Relaxed structures from a DFT study of gaseous IrF; name: iridium monofluoride

They can include metastable forms and fragments. An ion may have rearranged or come apart. Learned potentials proposed many of the starting structures.

The neutral form of IrF (1 F and 1 Ir atoms, triplet), relaxed in ωB97X-D3(BJ):
2
pbc="F F F"
Ir 0.894 0.168 0.205
F -0.894 -0.168 -0.205

The cation of IrF (1 F and 1 Ir atoms, charge +1, quartet), relaxed in ωB97X-D3(BJ):
2
pbc="F F F"
Ir 0.864 0.176 0.206
F -0.864 -0.176 -0.206

The anion of IrF (1 F and 1 Ir atoms, charge -1, quartet), relaxed in ωB97X-D3(BJ):
2
pbc="F F F"
Ir 0.963 0.197 0.219
F -0.963 -0.197 -0.219
